Relaxed crystal structures

Zr6ON (R32), relaxed in r2SCAN:
{"group": "R32", "cell": {"a": 5.656, "c": 31.4}, "sites": [["Zr", "9d", 0.3411, 0, 0], ["Zr", "9e", 0.3487, 0, 0.5], ["Zr", "18f", 0.0031, 0.6561, 0.9164], ["O", "6c", 0, 0, 0.3746], ["N", "6c", 0, 0, 0.2087]]}

Zr4HO (I41md), relaxed in r2SCAN:
{"group": "I4_1md", "cell": {"a": 7.479, "c": 7.033}, "sites": [["Zr", "8b", 0, 0.2116, 0], ["Zr", "8b", 0, 0.2327, 0.5464], ["O", "4a", 0, 0, 0.775], ["H", "4a", 0, 0, 0.1817]]}
